Relaxed structures: I-42d CuPN2(100) on P63/mmc WSe2(0001)

2 cells of CuPN2(100) on 7 of WSe2(0001), with [011] along [5-4-10]; the film is strained by −1.4% and −1.9% in the plane and +1.8% along its normal. The learned potential PET-MAD placed the film on the substrate, for up to three pairs of terminations. DFT then relaxed up to 6 Å on each side of the interface, with the rest of the substrate held and the rest of the film rigid, and the same atoms of each slab alone.

The interface (32 Cu, 64 N, 32 P, 56 Se and 28 W atoms), relaxed in r2SCAN+rVV10:
212
Lattice="-1.6497 8.5719 0 -6.5986 -5.7146 0 0 0 57.6" pbc="T T F"
Se -6.592 -1.912 6.962
Se -3.293 -1.912 6.962
Se -4.942 0.946 6.962
Se -1.643 0.946 6.962
Se -6.592 3.803 6.962
Se -3.293 3.803 6.962
Se -1.643 6.66 6.962
W -6.595 -3.817 8.626
W -4.945 -0.959 8.626
W -1.646 -0.959 8.626
W -6.595 1.898 8.626
W -3.296 1.898 8.626
W -4.945 4.755 8.626
W -1.646 4.755 8.626
Se -6.595 -1.912 10.286
Se -3.296 -1.912 10.286
Se -4.945 0.945 10.286
Se -1.646 0.945 10.286
Se -6.595 3.803 10.286
Se -3.296 3.803 10.286
Se -1.646 6.66 10.286
Se -6.599 -3.81 13.602
Se -4.949 -0.952 13.602
Se -1.65 -0.952 13.602
Se -6.599 1.905 13.602
Se -3.299 1.905 13.602
Se -4.949 4.762 13.602
Se -1.65 4.762 13.602
W -6.599 -1.905 15.268
W -3.299 -1.905 15.268
W -4.949 0.952 15.268
W -1.65 0.952 15.268
W -6.599 3.81 15.268
W -3.299 3.81 15.268
W -1.65 6.667 15.268
Se -6.599 -3.81 16.935
Se -4.949 -0.952 16.935
Se -1.65 -0.952 16.935
Se -6.599 1.905 16.935
Se -3.299 1.905 16.935
Se -4.949 4.762 16.935
Se -1.65 4.762 16.935
Se -6.599 -1.905 20.144
Se -3.299 -1.905 20.144
Se -4.949 0.952 20.144
Se -1.65 0.952 20.144
Se -6.599 3.81 20.144
Se -3.299 3.81 20.144
Se -1.65 6.667 20.144
W -6.599 -3.81 21.81
W -4.949 -0.952 21.81
W -1.65 -0.952 21.81
W -6.599 1.905 21.81
W -3.299 1.905 21.81
W -4.949 4.762 21.81
W -1.65 4.762 21.81
Se -6.599 -1.905 23.477
Se -3.299 -1.905 23.477
Se -4.949 0.952 23.477
Se -1.65 0.952 23.477
Se -6.599 3.81 23.477
Se -3.299 3.81 23.477
Se -1.65 6.667 23.477
Se -6.602 -3.848 26.722
Se -4.973 -0.983 26.698
Se -1.658 -0.979 26.693
Se -6.611 1.868 26.71
Se -3.311 1.865 26.706
Se -4.968 4.723 26.702
Se -1.661 4.71 26.708
W -3.316 -1.927 28.347
W -6.598 -1.947 28.381
W -4.957 0.909 28.373
W -1.659 0.916 28.375
W -6.608 3.769 28.388
W -3.322 3.765 28.372
W -1.673 6.619 28.36
Se -1.672 -0.988 30.029
Se -6.624 1.839 30.023
Se -3.308 1.862 30.043
Se -1.667 4.711 30.021
Se -4.958 4.766 30.017
Se -6.607 -3.852 30.071
Se -4.947 -0.987 30.052
P -5.219 2.975 32.55
P -1.847 6.105 32.672
Cu -6.246 -3.961 32.872
Cu -3.008 -1.218 32.972
N -3.395 5.855 33.105
N -6.709 3.04 33.173
N -4.683 -2.761 33.534
N -1.475 0.069 33.537
N -7.407 -0.488 33.612
N -4.13 2.312 33.603
Cu -3.767 4.187 33.872
N -4.398 -0.246 34.015
N -1.095 2.621 33.985
Cu -7.044 1.424 34.202
P -4.699 -1.693 34.718
P -4.193 1.183 34.747
P -1.403 1.165 34.683
P -0.906 4.054 34.719
Cu -6.468 4.128 34.759
Cu -3.159 6.955 34.756
N -6.098 -1.626 35.598
N -2.79 1.253 35.607
N -6.748 -4.769 35.835
N -5.448 1.425 35.823
N -2.138 4.29 35.813
N -3.438 -1.909 35.853
N -5.207 4.04 36.261
N -1.9 6.9 36.255
Cu -6.304 -3.13 36.941
Cu -3.005 -0.255 36.948
Cu -5.829 -0.223 36.999
P -5.444 2.603 36.971
Cu -2.527 2.654 36.988
P -5.028 5.484 36.977
P -2.139 5.453 36.961
P -1.736 8.351 36.972
N -6.889 2.621 37.756
N -3.581 5.477 37.756
N -4.561 -2.866 38.112
N -7.573 -0.491 38.112
N -1.262 -0.009 38.112
N -4.274 2.367 38.112
N -4.419 -0.25 38.501
N -1.119 2.607 38.501
P -4.616 -1.687 39.249
Cu -7.118 1.197 39.247
P -4.22 1.188 39.249
P -1.317 1.17 39.249
Cu -6.664 4.018 39.246
P -0.921 4.045 39.249
Cu -3.818 4.054 39.247
Cu -3.365 6.876 39.246
N -6.068 -1.68 39.998
N -2.768 1.178 39.998
N -6.748 -4.776 40.377
N -3.449 -1.919 40.377
N -5.386 1.42 40.377
N -2.087 4.277 40.377
N -5.244 4.036 40.766
N -1.944 6.893 40.766
Cu -6.293 -3.089 41.512
Cu -5.839 -0.268 41.511
Cu -2.993 -0.231 41.512
P -5.441 2.598 41.514
Cu -2.54 2.59 41.511
P -5.045 5.474 41.514
P -2.142 5.456 41.514
P -1.745 8.331 41.514
N -6.893 2.606 42.263
N -3.593 5.463 42.263
N -4.561 -2.866 42.642
N -7.573 -0.491 42.642
N -1.262 -0.009 42.642
N -4.274 2.367 42.642
N -4.419 -0.25 43.031
N -1.119 2.607 43.031
P -4.616 -1.687 43.779
Cu -7.118 1.197 43.777
P -4.22 1.188 43.779
P -1.317 1.17 43.779
Cu -6.664 4.018 43.776
P -0.921 4.045 43.779
Cu -3.818 4.054 43.777
Cu -3.365 6.876 43.776
N -6.068 -1.68 44.528
N -2.768 1.178 44.528
N -6.748 -4.776 44.907
N -3.449 -1.919 44.907
N -5.386 1.42 44.907
N -2.087 4.277 44.907
N -5.252 4.045 45.254
N -1.953 6.902 45.254
Cu -6.207 -3.12 46.046
Cu -2.908 -0.263 46.046
Cu -5.865 -0.242 46.06
P -5.426 2.618 46.052
Cu -2.565 2.615 46.06
P -5.049 5.469 46.064
P -2.127 5.475 46.052
P -1.75 8.326 46.064
N -6.886 2.624 46.75
N -3.586 5.482 46.75
N -7.554 -0.483 47.125
N -4.255 2.374 47.125
N -4.538 -2.895 47.196
N -1.239 -0.038 47.196
N -4.358 -0.272 47.414
N -1.058 2.585 47.414
P -4.606 -1.654 48.284
P -4.237 1.148 48.263
P -1.306 1.203 48.284
P -0.937 4.005 48.263
Cu -6.908 1.894 48.51
Cu -3.609 4.751 48.51
N -6.066 -1.625 48.993
N -2.767 1.232 48.993
N -3.524 -1.729 49.495
N -0.225 1.128 49.495
N -5.286 1.352 49.461
N -1.987 4.21 49.461
Cu -6.58 4.12 49.603
Cu -3.28 6.977 49.603
Cu -6.823 -0.058 49.924
Cu -3.523 2.8 49.924
N -4.756 4.27 50.059
N -1.457 7.127 50.059
P -3.363 -2.846 50.748
P -0.064 0.011 50.748

The strained slab of I-42d CuPN2(100) alone (32 Cu, 64 N and 32 P atoms), relaxed in r2SCAN+rVV10:
128
Lattice="-1.6497 8.5719 0 -6.5986 -5.7146 0 0 0 32" pbc="T T F"
P -1.865 5.487 6.694
N -3.206 6.271 7.145
Cu -4.819 5.412 7.336
P -5.086 3.257 7.42
Cu -2.698 -0.778 7.485
N -6.671 2.945 7.483
Cu -6.33 -4.145 7.588
Cu -7.023 1.199 7.919
N -7.558 -0.58 8.056
N -1.169 0.185 8.123
N -4.092 2.244 8.107
N -4.842 -2.897 8.155
N -4.337 -0.304 8.517
N -1.121 2.613 8.588
Cu -2.69 6.882 8.986
P -4.69 -1.733 9.252
P -4.201 1.144 9.268
P -1.366 1.202 9.347
Cu -6.479 3.911 9.328
P -0.949 4.068 9.272
N -6.112 -1.575 10.089
N -2.787 1.162 10.155
N -3.488 -1.966 10.385
N -5.405 1.386 10.373
N -2.131 4.288 10.385
N -6.718 -4.749 10.46
N -5.24 3.996 10.818
N -1.973 6.893 10.792
Cu -6.314 -3.052 11.507
Cu -3.013 -0.331 11.501
Cu -5.85 -0.245 11.537
P -5.449 2.557 11.508
Cu -2.571 2.644 11.518
P -5.057 5.445 11.508
P -2.171 5.444 11.512
P -1.741 8.314 11.541
N -6.894 2.561 12.313
N -3.613 5.445 12.307
N -4.58 -2.887 12.666
N -7.591 -0.512 12.665
N -1.281 -0.03 12.666
N -4.292 2.346 12.665
N -4.437 -0.271 13.055
N -1.138 2.586 13.055
P -4.635 -1.709 13.803
P -1.335 1.149 13.803
Cu -7.136 1.176 13.801
P -4.238 1.167 13.803
Cu -6.683 3.997 13.8
Cu -3.837 4.033 13.801
P -0.939 4.024 13.803
Cu -3.383 6.854 13.8
N -6.086 -1.701 14.552
N -2.787 1.156 14.552
N -6.767 -4.798 14.93
N -3.467 -1.94 14.93
N -5.405 1.398 14.931
N -2.106 4.256 14.931
N -5.262 4.015 15.32
N -1.963 6.872 15.32
Cu -6.311 -3.11 16.066
Cu -5.858 -0.289 16.065
Cu -3.012 -0.253 16.066
P -5.46 2.577 16.068
Cu -2.558 2.568 16.065
P -2.16 5.435 16.068
P -5.063 5.453 16.067
P -1.764 8.31 16.067
N -6.911 2.585 16.817
N -3.612 5.442 16.817
N -4.58 -2.887 17.195
N -7.591 -0.512 17.195
N -1.281 -0.03 17.195
N -4.292 2.346 17.195
N -4.437 -0.271 17.585
N -1.138 2.586 17.585
P -4.635 -1.709 18.333
P -1.335 1.149 18.333
Cu -7.136 1.176 18.33
P -4.238 1.167 18.332
Cu -6.683 3.997 18.33
Cu -3.837 4.033 18.33
P -0.939 4.024 18.332
Cu -3.383 6.854 18.33
N -6.086 -1.701 19.082
N -2.787 1.156 19.082
N -6.767 -4.798 19.46
N -3.467 -1.94 19.46
N -5.405 1.398 19.46
N -2.106 4.256 19.46
N -5.271 4.024 19.807
N -1.972 6.881 19.807
Cu -6.226 -3.142 20.6
Cu -5.883 -0.263 20.614
Cu -2.926 -0.284 20.6
P -5.445 2.596 20.606
Cu -2.584 2.594 20.614
P -5.068 5.448 20.618
P -2.146 5.454 20.606
P -1.769 8.305 20.618
N -6.904 2.603 21.304
N -3.605 5.461 21.304
N -4.557 -2.917 21.749
N -7.573 -0.504 21.679
N -1.257 -0.059 21.749
N -4.274 2.353 21.679
N -4.376 -0.293 21.968
N -1.077 2.564 21.968
P -4.624 -1.675 22.837
P -4.255 1.127 22.817
P -1.325 1.182 22.837
P -0.956 3.984 22.817
Cu -6.927 1.873 23.063
Cu -3.627 4.73 23.063
N -6.085 -1.647 23.547
N -2.786 1.211 23.547
N -3.543 -1.75 24.048
N -0.243 1.107 24.048
N -5.305 1.331 24.014
N -2.006 4.188 24.014
Cu -6.598 4.099 24.156
Cu -3.299 6.956 24.156
Cu -6.841 -0.079 24.478
Cu -3.542 2.778 24.478
N -4.775 4.249 24.612
N -1.475 7.106 24.612
P -3.382 -2.868 25.302
P -0.083 -0.01 25.302
